Relaxed structures from a DFT study of a free-standing 1.09 nm thick (112) film of NbP (I41md); 10 atomic layers, unlike faces with the top one Nb-terminated

They can include metastable forms, forms that only their symmetry keeps from distorting, and reference structures, such as a clean host or a free molecule. Many lattices were held, and may come from another functional.

A film (10 Nb and 10 P atoms), relaxed in PBEsol:
20
Lattice="4.7377 0 0 0 6.2069 0 0 0 24.1" pbc="T T F"
P 2.416 2.704 7.503
P 1.137 5.808 7.503
Nb 3.538 0.502 7.979
Nb 0.016 3.606 7.979
P 4.722 1.829 9.7
P 3.569 4.933 9.7
Nb 2.362 2.717 10.049
Nb 1.192 5.82 10.049
P 2.378 0.928 11.888
P 1.175 4.032 11.888
Nb 0.002 1.813 12.22
Nb 3.551 4.917 12.22
P 0.029 0.027 13.99
P 3.525 3.13 13.99
Nb 2.382 0.905 14.441
Nb 1.171 4.008 14.441
P 1.157 2.21 16.349
P 2.396 5.314 16.349
Nb 3.554 3.094 16.381
Nb 0 6.197 16.381

A film (10 Nb and 10 P atoms), relaxed in r2SCAN:
20
Lattice="4.7377 0 0 0 6.2069 0 0 0 24.1" pbc="T T F"
P 2.433 2.69 7.438
P 1.12 5.793 7.438
Nb 3.537 0.491 7.936
Nb 0.016 3.595 7.936
P 4.718 1.819 9.675
P 3.573 4.923 9.675
Nb 2.36 2.712 10.016
Nb 1.193 5.816 10.016
P 2.37 0.923 11.886
P 1.183 4.027 11.886
Nb 4.733 1.814 12.221
Nb 3.558 4.918 12.221
P 0.022 0.031 14.02
P 3.532 3.134 14.02
Nb 2.373 0.916 14.464
Nb 1.18 4.019 14.464
Nb 4.737 0.004 16.422
P 1.159 2.226 16.423
Nb 3.554 3.108 16.422
P 2.395 5.33 16.423

A film (10 Nb and 10 P atoms, net moment 1.7 μB), relaxed in r2SCAN:
20
Lattice="4.7377 0 0 0 6.2069 0 0 0 24.1" pbc="T T F"
P 2.433 2.688 7.437
P 1.12 5.791 7.437
Nb 3.536 0.489 7.937
Nb 0.017 3.593 7.937
P 4.717 1.818 9.677
P 3.574 4.921 9.677
Nb 2.36 2.71 10.014
Nb 1.194 5.814 10.014
P 2.368 0.921 11.886
P 1.185 4.024 11.886
Nb 4.73 1.812 12.222
Nb 3.561 4.916 12.222
P 0.018 0.026 14.025
P 3.535 3.13 14.025
Nb 2.367 0.911 14.46
Nb 1.186 4.014 14.46
Nb 4.715 0.02 16.43
P 1.185 2.233 16.413
Nb 3.576 3.124 16.43
P 2.368 5.336 16.413
